Relaxed point defects in CaZrO3 (Pnma)

Each is one defect in a periodic cell, named by the atoms that it adds and removes. Nearby atoms may have rearranged, and its site needn't be the most stable one. Unless it was free, the lattice is the bulk crystal's, which may come from another functional.

One interstitial Ag atom (AgCa16O48Zr16, charge +1), loosely relaxed in r2SCAN:
81
Lattice="0 0 11.1571 -5.7707 -8.013 5.5785 5.7707 -8.013 5.5785" pbc="T T T"
Ca -0.248 -1.956 2.864
O 1.211 -3.534 3.924
O -1.491 -3.383 4.236
O -0.3 -5.992 5.041
Ca -2.615 -6.588 5.531
Zr 0.052 -8.032 5.594
Ag -2.851 -3.986 5.606
Zr 0.065 -4.007 5.596
Ca 3.219 -5.955 5.678
O 0.232 -1.975 6.175
O 1.717 -7.489 6.673
O 1.754 -4.424 6.671
O -4.1 -7.694 6.765
O 4.59 -7.525 7.229
O -1.186 -7.575 7.256
O -1.063 -4.312 7.387
O 3.102 -9.978 7.742
O -2.629 -10.032 7.797
Zr 2.89 -7.978 8.324
Ca 0.296 -6.005 8.278
Zr -2.883 -8.034 8.425
Ca -0.323 -2.024 8.419
Ca -0.285 -10.005 8.467
Zr -2.881 -4.031 8.481
O -3.097 -6.031 9.016
O 2.639 -5.978 8.953
O 1.065 -11.698 9.352
O -4.58 -8.485 9.525
O 1.187 -8.426 9.489
O 1.168 -3.52 9.483
O 4.104 -8.317 9.988
O -1.739 -11.596 10.08
O -1.71 -8.524 10.072
O -1.75 -3.57 10.109
O -0.247 -6.012 10.53
O -0.218 -14.038 10.576
Zr -0.034 -12.004 11.144
Ca -3.199 -10.057 11.063
Zr -0.049 -7.974 11.149
Ca 2.605 -9.413 11.213
Zr -5.731 -7.976 11.178
Ca 3.208 -5.969 11.222
Zr 0.016 -4.01 11.16
Ca -2.572 -5.969 11.267
O 0.305 -10.014 11.705
O 0.212 -2.023 11.742
O 1.744 -7.551 12.256
O -4.03 -7.511 12.269
O 1.729 -4.459 12.271
O 1.513 -12.632 12.499
O -1.193 -12.466 12.826
O 4.586 -7.589 12.835
O -1.176 -4.509 12.793
O -1.131 -7.561 12.851
O -2.62 -10.007 13.321
O 3.059 -10.012 13.403
Ca 0.256 -14.047 13.883
Zr -2.883 -8.044 13.894
Ca 0.258 -5.993 13.918
Zr -2.881 -12.003 13.962
Ca -0.255 -10.025 13.985
Zr 2.886 -7.972 14.014
O -3.057 -6 14.498
O 2.624 -6.004 14.582
O 1.124 -8.442 15.043
O 1.177 -11.508 15.106
O -4.587 -8.423 15.068
O -1.719 -11.546 15.635
O 4.022 -8.489 15.649
O -1.747 -8.455 15.652
O -0.206 -13.988 16.164
Zr -0.007 -12.001 16.747
Ca -3.201 -10.045 16.686
Ca 2.577 -10.042 16.655
Zr 5.736 -8.038 16.727
O 0.249 -9.994 17.37
O 1.763 -12.425 17.793
O -1.16 -12.492 18.42
Zr 2.886 -11.982 19.441
Ca 0.327 -13.99 19.487
Zr -2.875 -12.023 19.525

One interstitial Ag atom (AgCa16O48Zr16, charge +3), loosely relaxed in r2SCAN:
81
Lattice="0 0 11.1571 -5.7707 -8.013 5.5785 5.7707 -8.013 5.5785" pbc="T T T"
Ca -0.231 -1.939 2.828
O 1.188 -3.56 3.874
O -1.523 -3.445 4.295
O -0.184 -6.042 5.001
Zr 0.162 -4.037 5.536
Ca -2.472 -6.576 5.581
Ca 3.189 -6.027 5.688
O 0.258 -2.039 6.188
O -4.049 -7.666 6.726
O 1.76 -7.563 6.687
O 1.691 -4.528 6.745
O -1.502 -4.475 6.923
O -1.122 -7.632 7.281
O 4.628 -7.525 7.26
O -2.608 -10.013 7.801
O 3.137 -10.004 7.761
Zr 2.928 -7.996 8.349
Ca 0.347 -6.105 8.298
Zr -2.884 -8.012 8.411
Zr 2.864 -3.984 8.424
Ca -0.301 -1.878 8.443
Ca -0.281 -9.915 8.468
O -3.104 -6.003 8.974
O 2.659 -5.993 8.962
O 1.116 -3.499 9.422
O -4.573 -8.483 9.511
O 1.179 -8.378 9.494
O 1.447 -11.562 9.748
O -1.713 -11.475 10.047
O 4.116 -8.37 10.009
O -1.717 -8.432 10.084
O -1.725 -3.564 10.057
O -0.233 -5.982 10.533
O -0.247 -13.967 10.571
Ag 2.862 -12.005 11.137
Ca -3.169 -9.945 11.093
Zr 0.054 -3.988 11.127
Zr 0.001 -15.991 11.162
Zr -0.157 -11.962 11.215
Ca 2.559 -9.404 11.218
Zr -5.728 -8.014 11.179
Zr -0.047 -7.943 11.182
Ca -2.579 -6.019 11.211
Ca 3.216 -5.967 11.212
O 0.242 -9.971 11.749
O 0.214 -1.988 11.706
O 1.777 -4.404 12.234
O -3.991 -7.579 12.257
O 1.755 -7.528 12.271
O 1.519 -12.561 12.442
O -1.113 -4.479 12.798
O -1.194 -12.458 12.869
O 4.635 -7.659 12.868
O -1.12 -7.53 12.876
O -2.618 -10.01 13.36
O 3.078 -10.02 13.391
Zr -2.801 -4.019 13.778
Ca 0.253 -14.038 13.944
Zr -2.854 -8.023 13.922
Ca 0.319 -5.983 13.89
Ca -0.281 -9.991 14.018
Zr 2.898 -7.959 14.018
Zr 2.822 -11.983 14.106
O -3.036 -5.981 14.543
O 2.656 -5.988 14.574
O -4.598 -8.347 15.048
O 1.118 -11.557 15.084
O 1.189 -8.508 15.069
O -1.764 -11.609 15.701
O -1.708 -8.474 15.659
O 4.049 -8.44 15.655
O -0.194 -14.017 16.216
Ca -3.192 -10.012 16.711
Ca 2.628 -9.988 16.679
Zr 0.097 -8.061 16.741
Zr -0.026 -12.009 16.789
O 0.289 -10.03 17.387
O 1.752 -12.469 17.835
O -1.091 -12.5 18.502
Ca 0.336 -14.108 19.485
Zr -2.842 -12.008 19.501

One interstitial Ag atom (AgCa16O48Zr16, charge -1), loosely relaxed in r2SCAN:
81
Lattice="0 0 11.1571 -5.7707 -8.013 5.5785 5.7707 -8.013 5.5785" pbc="T T T"
Ca -0.074 -1.908 2.827
O 1.199 -3.613 3.891
O -1.626 -3.431 4.409
O -0.306 -6.001 5.04
Ca -2.648 -5.194 5.405
Zr -0.075 -8.009 5.627
Ca 3.144 -6.053 5.575
Zr 0.083 -3.94 5.591
Ag -3.014 -7.686 5.701
O 0.251 -2.037 6.309
O 1.675 -7.573 6.664
O 1.739 -4.525 6.661
O 4.34 -7.274 7.052
O -1.213 -4.441 7.212
O -0.941 -7.801 7.5
O 3.25 -9.955 7.65
O -4.928 -7.941 7.616
O -2.698 -10.052 7.756
Ca 0.289 -6.02 8.233
Zr 2.915 -7.973 8.302
Zr 2.884 -4.027 8.327
Ca -0.316 -9.906 8.442
Zr -2.968 -8.005 8.389
Zr -2.881 -4.014 8.412
Ca -0.316 -1.942 8.546
O -3.142 -6.02 8.99
O 2.625 -6.011 8.972
O 1.168 -3.564 9.428
O 1.264 -8.513 9.505
O 1.355 -11.59 9.551
O -4.348 -8.721 9.836
O -1.663 -11.544 9.974
O -1.669 -8.478 10.049
O 4.178 -8.417 9.951
O -1.726 -3.525 10.061
O -0.244 -6.008 10.491
O -0.147 -13.98 10.558
Zr -0.001 -11.983 11.123
Ca -3.043 -10.042 11.099
Ca 2.627 -9.86 11.053
Zr 0.021 -7.991 11.124
Zr -0.005 -4.034 11.12
Zr -5.683 -8.054 11.191
Ca -2.567 -6.067 11.25
Ca 3.273 -6.038 11.202
Zr 0.03 -15.977 11.272
O 0.257 -2.026 11.595
O 0.247 -9.985 11.706
O 1.787 -7.574 12.215
O 1.811 -4.412 12.163
O -4.011 -7.506 12.324
O 1.619 -12.39 12.39
O -1.183 -12.376 12.778
O -1.125 -7.553 12.806
O 4.635 -7.584 12.837
O -1.066 -4.481 12.825
O -2.664 -10.036 13.35
O 3.097 -10.015 13.37
Zr -2.794 -3.894 13.808
Ca 0.173 -13.902 13.896
Zr -2.852 -8.032 13.947
Zr 2.901 -8.01 13.941
Ca 0.268 -6.041 13.944
Ca -0.231 -10.03 13.981
O -2.958 -5.951 14.418
O 2.622 -6.007 14.483
O -4.661 -8.348 14.935
O 1.175 -11.542 15.083
O 1.2 -8.431 15.091
O -1.527 -8.767 15.441
O -1.681 -11.759 15.599
O 4.074 -8.412 15.622
O -0.123 -14.06 16.183
Ca 2.558 -9.917 16.588
Ca -3.153 -10.391 16.66
Zr 0.053 -12.033 16.764
O 0.249 -10.05 17.345
O 1.808 -12.449 17.803
O -1.112 -12.522 18.423
Ca 0.392 -14.1 19.472
Zr -2.844 -12.037 19.494

One interstitial Ag atom (AgCa16O48Zr16, charge -3), loosely relaxed in r2SCAN:
81
Lattice="0 0 11.1571 -5.7707 -8.013 5.5785 5.7707 -8.013 5.5785" pbc="T T T"
Ca -0.018 -1.745 2.755
O 1.195 -3.52 3.87
O -1.634 -3.428 4.387
O -0.269 -5.958 5.031
Ca -2.596 -5.259 5.343
Zr 0.086 -3.935 5.548
Ca 3.147 -6.078 5.628
Zr -0.259 -7.99 5.71
Ag -3.064 -7.661 5.769
O 0.22 -2.01 6.259
O 1.755 -4.479 6.642
O 1.656 -7.541 6.694
O 4.423 -7.408 7.049
O -1.197 -4.374 7.222
O -4.662 -7.879 7.377
O 3.219 -9.966 7.61
O -2.632 -10.034 7.833
O -0.753 -7.838 7.779
Zr 2.898 -7.985 8.276
Ca 0.347 -5.942 8.252
Zr -2.838 -12.022 8.382
Zr -2.797 -7.959 8.441
Zr -2.9 -4.053 8.418
Ca -0.252 -9.956 8.501
Ca -0.393 -2.072 8.477
O 2.654 -6.022 8.944
O -3.097 -6.003 9.096
O 1.134 -3.644 9.396
O 1.35 -11.626 9.552
O 1.351 -8.567 9.596
O -4.365 -8.624 9.774
O 4.235 -8.436 9.882
O -1.674 -11.529 10.037
O -1.728 -3.523 10.054
O -1.664 -8.524 10.163
O -0.257 -13.982 10.496
O -0.223 -6.027 10.519
Ca 2.69 -9.87 11.03
Zr 0.012 -12.014 11.139
Ca -3.111 -9.986 11.14
Zr 0.005 -4.029 11.123
Zr -5.672 -8.014 11.206
Zr 0.031 -8.007 11.171
Ca 3.262 -6.007 11.201
Ca -2.533 -6.105 11.394
O 0.281 -2.03 11.55
O 0.313 -10.03 11.711
O 1.814 -4.385 12.196
O -4.026 -7.518 12.31
O 1.73 -7.488 12.266
O 1.617 -12.535 12.393
O 4.502 -7.494 12.717
O -1.169 -12.441 12.797
O -1.063 -4.507 12.816
O -1.114 -7.633 12.868
O 3.036 -10.021 13.343
O -2.716 -10.047 13.386
Zr -2.782 -3.892 13.797
Ca 0.196 -14.019 13.861
Zr -2.865 -12.013 13.914
Zr 2.865 -8.006 13.947
Ca 0.283 -6.106 13.943
Ca -0.209 -9.944 13.956
Zr -2.946 -8.043 14.177
O -2.971 -5.926 14.295
O 2.634 -5.981 14.538
O -4.986 -8.3 14.621
O 1.166 -11.488 15.07
O 1.157 -8.353 15.086
O -1.491 -8.938 15.448
O -1.729 -11.801 15.64
O 4.018 -8.493 15.563
O -0.129 -14.028 16.154
Ca 2.477 -9.892 16.576
Zr -5.731 -7.987 16.639
Zr 0.043 -12.013 16.741
Ca -3.077 -10.347 16.751
O 0.208 -10.041 17.38
O 1.801 -12.405 17.769
O -1.115 -12.487 18.427
Ca 0.364 -14.098 19.411

One interstitial Ag atom (AgCa16O48Zr16, charge -2, atomic moments summing to 0.7 μB), loosely relaxed in r2SCAN:
81
Lattice="0 0 11.1571 -5.7707 -8.013 5.5785 5.7707 -8.013 5.5785" pbc="T T T"
Ca -0.037 -1.784 2.777
O 1.199 -3.536 3.872
O -1.629 -3.421 4.385
O -0.28 -5.963 5.024
Ca -2.615 -5.221 5.351
Ca 3.142 -6.07 5.62
Zr 0.09 -3.935 5.552
Zr -0.213 -7.995 5.665
Ag -3.055 -7.655 5.777
O 0.226 -2.018 6.271
O 1.745 -4.49 6.647
O 1.651 -7.555 6.685
O 4.4 -7.381 7.053
O -1.21 -4.389 7.209
O -4.712 -7.887 7.425
O 3.227 -9.96 7.62
O -0.834 -7.817 7.687
O -2.649 -10.033 7.795
Ca 0.325 -5.957 8.245
Zr 2.891 -7.98 8.285
Zr -2.836 -12.025 8.37
Zr -2.898 -4.038 8.42
Ca -0.268 -9.945 8.475
Zr -2.844 -7.981 8.454
Ca -0.37 -2.038 8.493
O 2.64 -6.022 8.947
O -3.105 -6.009 9.063
O 1.143 -3.626 9.407
O 1.357 -11.624 9.554
O 1.315 -8.554 9.568
O -4.362 -8.649 9.79
O 4.22 -8.422 9.902
O -1.672 -11.524 10.019
O -1.722 -3.519 10.05
O -1.675 -8.509 10.139
O -0.214 -13.986 10.515
O -0.232 -6.024 10.513
Ca 2.675 -9.859 11.034
Zr 0.006 -12.004 11.132
Ca -3.099 -10.002 11.144
Zr -0.001 -4.032 11.121
Zr -5.674 -8.022 11.213
Zr 0.03 -8.002 11.16
Ca 3.27 -6.018 11.196
Ca -2.548 -6.096 11.361
O 0.279 -2.029 11.565
O 0.298 -10.019 11.704
O 1.815 -4.394 12.187
O -4.013 -7.535 12.329
O 1.742 -7.508 12.255
O 1.615 -12.503 12.395
O -1.18 -12.435 12.782
O 4.544 -7.519 12.761
O -1.068 -4.507 12.813
O -1.122 -7.619 12.858
O -2.699 -10.049 13.384
O 3.044 -10.014 13.353
Zr -2.785 -3.886 13.791
Ca 0.186 -13.986 13.871
Zr -2.87 -12.022 13.909
Zr 2.874 -8.003 13.944
Ca 0.288 -6.084 13.933
Ca -0.193 -9.969 13.952
Zr -2.893 -8.035 14.13
O -2.968 -5.927 14.327
O 2.636 -5.983 14.525
O -4.882 -8.322 14.733
O 1.17 -11.499 15.075
O 1.166 -8.362 15.09
O -1.484 -8.928 15.432
O -1.719 -11.813 15.633
O 4.029 -8.465 15.587
O -0.115 -14.04 16.17
Ca 2.492 -9.899 16.579
Zr 0.048 -12.019 16.749
Ca -3.102 -10.38 16.718
O 0.217 -10.041 17.367
O 1.806 -12.414 17.774
O -1.107 -12.489 18.431
Ca 0.38 -14.103 19.433
Zr 0.016 -16 22.278

One interstitial Ag atom (AgCa16O48Zr16, atomic moments summing to 0.7 μB), loosely relaxed in r2SCAN:
81
Lattice="0 0 11.1571 -5.7707 -8.013 5.5785 5.7707 -8.013 5.5785" pbc="T T T"
Ca -0.069 -1.854 2.782
O 1.185 -3.564 3.865
O -1.632 -3.418 4.394
O -0.287 -5.979 5.02
Ca -2.61 -5.194 5.375
Zr -0.073 -7.99 5.613
Zr 5.694 -8.004 5.588
Ca 3.161 -6.037 5.621
Zr 0.083 -3.934 5.566
Ag -2.999 -7.688 5.777
O 0.258 -2.018 6.277
O 1.747 -4.486 6.641
O 1.668 -7.543 6.676
O 4.413 -7.377 7.114
O -1.204 -4.412 7.201
O -4.626 -7.852 7.301
O -0.967 -7.789 7.514
O 3.221 -9.958 7.65
O -2.679 -10.027 7.762
Ca 0.288 -5.988 8.239
Zr 2.882 -7.985 8.321
Zr 2.892 -4.025 8.321
Ca -0.287 -9.962 8.426
Zr -2.885 -4.015 8.399
Zr -2.867 -7.999 8.497
Ca -0.314 -1.973 8.502
O -3.105 -6.019 9.026
O 2.612 -6.014 8.953
O 1.163 -3.579 9.425
O 1.324 -11.613 9.538
O 1.243 -8.536 9.515
O -4.416 -8.642 9.753
O -1.677 -11.538 10.008
O 4.155 -8.406 9.967
O -1.723 -3.539 10.047
O -1.691 -8.507 10.123
O -0.181 -14.007 10.549
O -0.243 -6.032 10.509
Zr 0.001 -11.989 11.139
Ca -3.119 -10.034 11.115
Ca 2.638 -9.876 11.057
Zr -0.011 -4.044 11.114
Zr -5.715 -8.028 11.207
Zr 0.038 -8.007 11.153
Ca 3.258 -6.013 11.186
Ca -2.561 -6.04 11.3
O 0.231 -2.033 11.605
O 0.28 -10.008 11.736
O 1.793 -7.558 12.213
O 1.801 -4.409 12.182
O -4.008 -7.544 12.326
O 1.625 -12.473 12.383
O -1.181 -12.442 12.784
O -1.092 -4.492 12.808
O -1.098 -7.582 12.856
O 4.64 -7.575 12.87
O -2.652 -10.036 13.352
O 3.093 -10.01 13.369
Zr -2.799 -3.886 13.812
Ca 0.222 -13.959 13.872
Zr 2.878 -8 13.931
Ca 0.289 -6.008 13.93
Ca -0.247 -10.017 14.001
Zr -2.836 -8.02 13.961
O -2.977 -5.956 14.399
O 2.635 -5.996 14.512
O -4.638 -8.359 15.016
O 1.173 -11.539 15.068
O 1.164 -8.409 15.077
O -1.594 -8.803 15.51
O -1.699 -11.763 15.603
O 4.022 -8.455 15.627
O -0.134 -14.051 16.18
Ca 2.532 -9.963 16.585
Zr 0.043 -12.026 16.746
Ca -3.164 -10.409 16.668
O 0.249 -10.035 17.329
O 1.796 -12.428 17.798
O -1.107 -12.485 18.429
Ca 0.396 -14.053 19.464
Zr -2.84 -12.024 19.513

One interstitial Ag atom (AgCa16O48Zr16, charge +2, atomic moments summing to 0.9 μB), loosely relaxed in r2SCAN:
81
Lattice="0 0 11.1571 -5.7707 -8.013 5.5785 5.7707 -8.013 5.5785" pbc="T T T"
Ca -0.245 -1.926 2.836
O 1.217 -3.52 3.892
O -1.493 -3.382 4.251
O -0.257 -6.007 5.005
Zr 0.109 -4.017 5.536
Ca -2.57 -6.587 5.554
Ag -2.879 -3.998 5.586
Ca 3.195 -5.994 5.675
O 0.247 -1.999 6.176
O -4.087 -7.699 6.748
O 1.721 -7.506 6.678
O 1.722 -4.46 6.688
O -1.289 -4.386 7.148
O 4.595 -7.542 7.238
O -1.174 -7.572 7.256
O 3.114 -9.989 7.739
O -2.606 -10.022 7.798
Zr 2.884 -7.984 8.329
Ca 0.273 -5.996 8.26
Zr -2.876 -8.025 8.418
Zr 2.868 -3.993 8.401
Ca -0.333 -1.955 8.42
Ca -0.265 -10.013 8.487
O -3.106 -6.021 9.011
O 2.614 -5.988 8.951
O 1.108 -3.533 9.419
O -4.588 -8.466 9.51
O 1.18 -8.436 9.494
O 1.301 -11.619 9.604
O 4.093 -8.312 10
O -1.711 -11.549 10.06
O -1.714 -8.503 10.07
O -1.742 -3.575 10.074
O -0.249 -6.008 10.521
O -0.237 -14.01 10.573
Ca -3.186 -10.017 11.073
Zr 0.034 -4.009 11.135
Zr -0.1 -11.994 11.213
Ca 2.577 -9.423 11.194
Zr -5.734 -7.997 11.179
Zr -0.056 -7.967 11.153
Ca -2.58 -5.99 11.249
Ca 3.21 -5.98 11.199
O 0.263 -10.001 11.743
O 0.208 -2.016 11.712
O 1.767 -4.425 12.231
O -4.022 -7.531 12.265
O 1.746 -7.545 12.251
O 1.504 -12.63 12.496
O -1.141 -4.51 12.788
O -1.206 -12.487 12.858
O -1.134 -7.562 12.856
O 4.608 -7.62 12.855
O -2.623 -10.015 13.34
O 3.049 -10.017 13.388
Zr -2.822 -3.99 13.818
Ca 0.254 -14.084 13.912
Zr -2.878 -8.038 13.9
Ca 0.282 -6.021 13.897
Ca -0.276 -9.991 14.008
Zr 2.885 -7.972 14.006
Zr 2.83 -12.02 14.087
O -3.042 -5.992 14.518
O 2.63 -5.995 14.565
O -4.603 -8.389 15.05
O 1.137 -8.446 15.049
O 1.15 -11.499 15.119
O 4.027 -8.477 15.641
O -1.759 -11.583 15.675
O -1.74 -8.464 15.654
O -0.201 -13.994 16.194
Ca -3.203 -10.029 16.707
Ca 2.588 -10.019 16.659
Zr 5.74 -8.013 16.727
Zr -0.028 -12.001 16.77
Zr 0.061 -8.04 16.753
O 0.256 -10.001 17.383
O 1.749 -12.433 17.832
O -1.099 -12.477 18.487
Ca 0.339 -14.057 19.485
Zr -2.86 -12.018 19.504
